Relaxed structures: F-43m BP(110) on P21/c SrNb2O6(010)

6 cells of BP(110) on 1 of SrNb2O6(010), with [1-1-1] along [100]; the film is strained by −0.7% and −2.0% in the plane and +0.6% along its normal. The learned potential PET-MAD placed the film on the substrate, for up to three pairs of terminations. DFT then relaxed up to 6 Å on each side of the interface, with the rest of the substrate held and the rest of the film rigid, and the same atoms of each slab alone.

The interface (84 B, 28 Nb, 84 O, 84 P and 14 Sr atoms), relaxed in r2SCAN+rVV10:
294
Lattice="7.6884 0 0 0.068 11.0025 0 0 0 56" pbc="T T F"
O 0.099 0.201 7.207
O 3.734 0.201 7.212
O 3.609 3.3 7.642
O 5.832 9.204 7.553
O 0.255 3.302 7.654
O 1.987 9.255 8.095
Nb 4.014 9.541 8.204
Nb 7.737 9.536 8.209
Nb 0.029 1.71 8.424
Nb 3.827 1.713 8.421
Sr 5.801 6.055 8.431
O 5.772 1.583 8.533
Sr 1.95 4.874 8.672
O 1.931 1.407 9.014
O 4.091 7.686 9.002
O 7.527 7.682 8.997
O 4.181 10.475 9.731
O 7.539 10.477 9.729
O 4.127 5.146 9.89
O 7.457 5.14 9.898
O 4.099 2.285 10.42
O 7.466 2.269 10.428
O 1.95 6.826 10.388
Nb 3.752 7.103 10.922
Nb 7.729 7.112 10.942
O 1.949 3.935 11.01
Sr 2.001 10.733 10.986
O 5.804 7.087 11.107
Sr 5.778 0.515 11.31
Nb 0.078 3.896 11.316
Nb 4.008 3.913 11.343
O 5.802 4.04 11.935
O 0.438 8.676 11.907
O 3.497 8.668 11.924
O 0.259 5.815 12.356
O 3.66 5.803 12.356
O 0.265 0.287 12.724
O 3.586 0.286 12.718
O 0.396 3.179 13.191
O 3.467 3.17 13.162
O 5.842 9.581 13.15
Sr 5.804 5.926 13.748
O 5.764 1.617 13.761
Nb 0.148 9.415 13.793
Nb 4.077 9.429 13.753
Nb 3.679 1.573 14.139
Nb 7.609 1.587 14.099
Sr 1.952 5.076 14.144
O 1.992 9.386 14.131
O 1.915 1.422 14.741
O 4.289 7.832 14.73
O 7.36 7.824 14.701
O 4.171 10.717 15.173
O 7.491 10.716 15.168
O 4.137 5.216 15.511
O 7.457 5.214 15.517
O 1.949 6.923 15.943
O 4.255 2.331 15.955
O 7.326 2.322 15.984
Nb 3.713 7.074 16.546
Sr 1.986 10.578 16.541
O 1.958 3.885 16.554
Nb 7.643 7.088 16.586
Sr 5.77 0.425 16.937
Nb 0.114 3.914 16.892
Nb 4.043 3.928 16.932
O 5.798 7.118 16.924
O 5.808 4.079 17.534
O 0.43 8.68 17.494
O 3.501 8.671 17.523
O 0.299 5.788 17.961
O 3.62 5.787 17.966
O 0.265 0.287 18.31
O 3.586 0.286 18.305
O 3.467 3.17 18.748
O 5.842 9.581 18.737
O 0.396 3.179 18.777
O 5.764 1.617 19.347
Sr 5.804 5.926 19.334
Nb 4.077 9.429 19.339
Nb 0.148 9.415 19.379
Nb 3.679 1.573 19.725
Nb 7.609 1.587 19.685
Sr 1.952 5.076 19.73
O 1.992 9.386 19.717
O 1.915 1.422 20.328
O 4.289 7.832 20.316
O 7.36 7.824 20.287
O 4.171 10.717 20.76
O 7.491 10.716 20.754
O 4.127 5.216 21.041
O 7.467 5.226 21.114
O 4.259 2.283 21.548
O 7.339 2.284 21.605
O 1.936 6.983 21.561
O 1.95 3.859 22.056
Nb 3.777 7.083 22.103
Nb 7.688 7.084 22.158
Sr 1.98 10.594 22.172
Nb 0.103 3.907 22.462
Nb 3.999 3.923 22.459
O 5.798 7.099 22.515
Sr 5.757 0.328 22.564
O 5.812 4.078 23.027
O 3.561 8.731 23.039
O 0.327 8.69 23.178
O 3.612 5.757 23.459
O 0.313 5.814 23.573
O 3.529 0.394 23.973
O 0.274 0.298 24.095
O 3.427 3.332 24.297
O 0.452 3.328 24.414
O 5.778 9.626 24.572
O 5.78 1.876 24.769
Sr 5.82 5.764 24.818
Nb 3.954 9.065 24.995
Nb 0.084 9.413 25.008
Nb 3.819 1.693 25.216
Nb 7.568 1.776 25.294
Sr 2.042 5.282 25.319
O 2.014 9.386 25.27
O 4.082 7.357 25.397
O 1.963 1.659 26.177
O 7.346 8.092 26.29
O 7.518 10.819 26.448
O 4.367 0.685 26.654
P 4.245 3.831 27.506
P 6.969 5.609 27.609
B 7.6 7.495 27.623
P 1.65 2.135 27.746
B 7.448 2.06 27.729
P 1.871 7.359 27.698
P 4.399 9.308 27.697
B 4.922 0.147 27.839
P 6.847 0.281 27.876
B 2.396 3.826 27.919
B 5.09 5.47 27.968
B 2.558 9.089 28.048
B 2.364 1.087 29.261
B 4.913 2.978 29.313
P 6.838 2.991 29.295
B 7.506 4.795 29.343
B 5.004 8.364 29.32
P 6.929 8.395 29.265
B 7.54 10.236 29.345
P 1.773 10.263 29.314
P 4.285 1.128 29.376
P 1.742 4.775 29.385
P 4.349 6.548 29.359
B 2.426 6.573 29.396
P 6.846 0.183 30.943
P 1.721 2.019 30.906
B 7.475 2.03 30.909
P 4.297 3.861 30.941
B 7.541 7.513 30.918
B 2.425 9.343 30.947
P 4.355 9.333 30.918
B 4.915 0.183 30.959
B 2.368 3.852 30.977
B 4.963 5.68 30.989
P 6.886 5.686 30.951
P 1.782 7.511 30.957
B 2.356 1.101 32.533
B 4.938 2.93 32.546
P 6.868 2.931 32.54
B 4.977 8.442 32.548
P 6.907 8.432 32.535
P 1.791 10.269 32.549
B 7.548 10.271 32.549
P 4.289 1.095 32.557
P 1.751 4.765 32.571
B 7.513 4.768 32.557
B 2.396 6.602 32.565
P 4.325 6.609 32.567
B 4.922 0.187 34.159
P 6.854 0.184 34.159
P 1.739 2.018 34.159
B 7.496 2.021 34.159
B 2.382 3.854 34.159
P 4.313 3.852 34.159
B 4.956 5.688 34.159
P 6.888 5.686 34.159
P 1.773 7.519 34.159
B 7.53 7.522 34.159
B 2.416 9.356 34.159
P 4.347 9.353 34.159
B 2.365 1.104 35.769
P 4.296 1.101 35.768
B 4.939 2.938 35.769
P 6.871 2.935 35.768
P 1.756 4.769 35.768
B 7.513 4.771 35.769
B 2.399 6.605 35.769
P 4.33 6.603 35.768
B 4.973 8.439 35.769
P 6.905 8.436 35.768
P 1.79 10.27 35.768
B 7.547 10.273 35.769
B 4.922 0.187 37.378
P 6.854 0.184 37.378
P 1.739 2.018 37.378
B 7.496 2.021 37.378
B 2.382 3.854 37.378
P 4.313 3.852 37.378
B 4.956 5.688 37.378
P 6.888 5.686 37.378
P 1.773 7.519 37.378
B 7.53 7.522 37.378
B 2.416 9.356 37.378
P 4.347 9.353 37.378
B 2.365 1.104 38.988
P 4.296 1.101 38.987
B 4.939 2.938 38.988
P 6.871 2.935 38.987
P 1.756 4.769 38.987
B 7.513 4.771 38.988
B 2.399 6.605 38.988
P 4.33 6.603 38.987
B 4.973 8.439 38.988
P 6.905 8.436 38.987
P 1.79 10.27 38.987
B 7.547 10.273 38.988
B 4.922 0.187 40.597
P 6.854 0.184 40.597
P 1.739 2.018 40.597
B 7.496 2.021 40.597
B 2.382 3.854 40.597
P 4.313 3.852 40.597
B 4.956 5.688 40.597
P 6.888 5.686 40.597
P 1.773 7.519 40.597
B 7.53 7.522 40.597
B 2.416 9.356 40.597
P 4.347 9.353 40.597
B 2.365 1.104 42.207
P 4.296 1.101 42.206
B 4.939 2.938 42.207
P 6.871 2.935 42.206
P 1.756 4.769 42.206
B 7.513 4.771 42.207
B 2.399 6.605 42.207
P 4.33 6.603 42.206
B 4.973 8.439 42.207
P 6.905 8.436 42.206
P 1.79 10.27 42.206
B 7.547 10.273 42.207
B 4.922 0.187 43.816
P 6.854 0.184 43.816
P 1.739 2.018 43.816
B 7.496 2.021 43.816
B 2.382 3.854 43.816
P 4.313 3.852 43.816
B 4.956 5.688 43.816
P 6.888 5.686 43.816
P 1.773 7.519 43.816
B 7.53 7.522 43.816
B 2.416 9.356 43.816
P 4.347 9.353 43.816
B 2.364 1.101 45.412
P 4.296 1.097 45.428
B 4.938 2.935 45.412
P 6.871 2.931 45.428
P 1.756 4.765 45.428
B 7.512 4.768 45.412
B 2.398 6.602 45.412
P 4.33 6.599 45.428
B 4.972 8.436 45.412
P 6.905 8.432 45.428
P 1.79 10.266 45.428
B 7.546 10.27 45.412
P 6.841 0.199 47.031
P 1.727 2.033 47.031
P 4.301 3.867 47.031
P 6.875 5.7 47.031
P 1.761 7.534 47.031
P 4.335 9.368 47.031
B 4.918 0.186 47.058
B 7.492 2.019 47.058
B 2.377 3.853 47.058
B 4.952 5.687 47.058
B 7.526 7.521 47.058
B 2.412 9.354 47.058
B 2.516 0.905 48.321
B 5.09 2.739 48.321
B 7.665 4.573 48.321
B 2.55 6.407 48.321
B 5.124 8.24 48.321
B 7.699 10.074 48.321
P 4.344 1.052 48.806
P 6.918 2.886 48.806
P 1.804 4.72 48.806
P 4.378 6.554 48.806
P 6.952 8.387 48.806
P 1.838 10.221 48.806

The strained slab of F-43m BP(110) alone (84 B and 84 P atoms), relaxed in r2SCAN+rVV10:
168
Lattice="7.6884 0 0 0.068 11.0025 0 0 0 34.56" pbc="T T F"
P 6.937 0.133 6.647
P 1.823 1.967 6.647
P 4.398 3.801 6.648
P 6.973 5.635 6.648
P 1.858 7.468 6.648
P 4.431 9.302 6.648
B 7.68 1.824 7.141
B 2.566 3.658 7.141
B 5.141 5.492 7.141
B 7.715 7.326 7.142
B 2.599 9.159 7.141
B 5.173 10.993 7.14
B 2.384 1.112 8.412
P 4.307 1.126 8.426
B 4.959 2.945 8.413
P 6.882 2.96 8.425
P 1.768 4.793 8.425
B 7.533 4.779 8.413
B 2.42 6.613 8.413
P 4.343 6.627 8.426
B 4.993 8.447 8.413
P 6.916 8.461 8.426
P 1.802 10.294 8.426
B 7.567 10.281 8.413
P 6.873 0.194 10.029
P 1.759 2.028 10.028
P 4.333 3.861 10.028
P 6.907 5.695 10.028
P 1.793 7.529 10.028
P 4.367 9.363 10.028
B 4.943 0.196 10.051
B 7.517 2.029 10.051
B 2.403 3.863 10.051
B 4.977 5.697 10.051
B 7.552 7.53 10.051
B 2.437 9.364 10.051
B 2.382 1.117 11.646
P 6.887 2.948 11.65
B 4.957 2.951 11.646
P 1.772 4.782 11.65
B 7.531 4.784 11.646
B 2.416 6.618 11.646
P 4.346 6.616 11.65
P 6.92 8.449 11.65
B 4.99 8.452 11.645
P 1.806 10.283 11.65
B 7.565 10.285 11.646
P 4.312 1.115 11.65
B 4.939 0.198 13.256
P 6.871 0.196 13.255
P 1.757 2.029 13.255
B 7.513 2.032 13.256
B 2.399 3.865 13.256
P 4.331 3.863 13.255
B 4.973 5.699 13.256
P 6.905 5.697 13.255
P 1.791 7.53 13.255
B 7.547 7.533 13.256
B 2.433 9.367 13.256
P 4.365 9.364 13.255
B 2.382 1.115 14.865
P 4.314 1.112 14.865
B 4.956 2.949 14.865
P 6.888 2.946 14.865
P 1.774 4.78 14.865
B 7.53 4.782 14.865
B 2.416 6.616 14.865
P 4.348 6.614 14.865
B 4.99 8.45 14.865
P 6.922 8.447 14.865
P 1.808 10.281 14.865
B 7.564 10.284 14.865
B 4.939 0.198 16.475
P 6.871 0.196 16.474
P 1.757 2.029 16.474
B 7.513 2.032 16.475
B 2.399 3.865 16.475
P 4.331 3.863 16.474
B 4.973 5.699 16.475
P 6.905 5.697 16.474
P 1.791 7.53 16.474
B 7.547 7.533 16.475
B 2.433 9.367 16.475
P 4.365 9.364 16.474
B 2.382 1.115 18.084
P 4.314 1.112 18.084
B 4.956 2.949 18.084
P 6.888 2.946 18.084
P 1.774 4.78 18.084
B 7.53 4.782 18.084
B 2.416 6.616 18.084
P 4.348 6.614 18.084
B 4.99 8.45 18.084
P 6.922 8.447 18.084
P 1.808 10.281 18.084
B 7.564 10.284 18.084
B 4.939 0.198 19.694
P 6.871 0.196 19.693
P 1.757 2.029 19.693
B 7.513 2.032 19.694
B 2.399 3.865 19.694
P 4.331 3.863 19.693
B 4.973 5.699 19.694
P 6.905 5.697 19.693
P 1.791 7.53 19.693
B 7.547 7.533 19.694
B 2.433 9.367 19.694
P 4.365 9.364 19.693
B 2.382 1.115 21.303
P 4.314 1.112 21.303
B 4.956 2.949 21.303
P 6.888 2.946 21.303
P 1.774 4.78 21.303
B 7.53 4.782 21.303
B 2.416 6.616 21.303
P 4.348 6.614 21.303
B 4.99 8.45 21.303
P 6.922 8.447 21.303
P 1.808 10.281 21.303
B 7.564 10.284 21.303
B 4.939 0.198 22.913
P 6.871 0.196 22.912
P 1.757 2.029 22.912
B 7.513 2.032 22.913
B 2.399 3.865 22.913
P 4.331 3.863 22.912
B 4.973 5.699 22.913
P 6.905 5.697 22.912
P 1.791 7.53 22.912
B 7.547 7.533 22.913
B 2.433 9.367 22.913
P 4.365 9.364 22.912
B 2.382 1.112 24.509
P 4.314 1.109 24.525
B 4.956 2.946 24.509
P 6.888 2.942 24.525
P 1.774 4.776 24.525
B 7.53 4.779 24.509
B 2.416 6.613 24.509
P 4.348 6.61 24.525
B 4.99 8.447 24.509
P 6.922 8.444 24.525
P 1.808 10.277 24.525
B 7.564 10.281 24.509
P 6.859 0.21 26.127
P 1.745 2.044 26.127
P 4.319 3.878 26.127
P 6.893 5.712 26.127
P 1.779 7.545 26.127
P 4.353 9.379 26.127
B 4.935 0.197 26.154
B 7.509 2.031 26.154
B 2.395 3.864 26.154
B 4.969 5.698 26.154
B 7.543 7.532 26.154
B 2.429 9.366 26.154
B 2.534 0.916 27.418
B 5.108 2.75 27.418
B 7.682 4.584 27.418
B 2.568 6.418 27.418
B 5.142 8.251 27.418
B 7.716 10.085 27.418
P 4.362 1.064 27.902
P 6.936 2.897 27.902
P 1.821 4.731 27.902
P 4.396 6.565 27.902
P 6.97 8.399 27.902
P 1.855 10.232 27.902
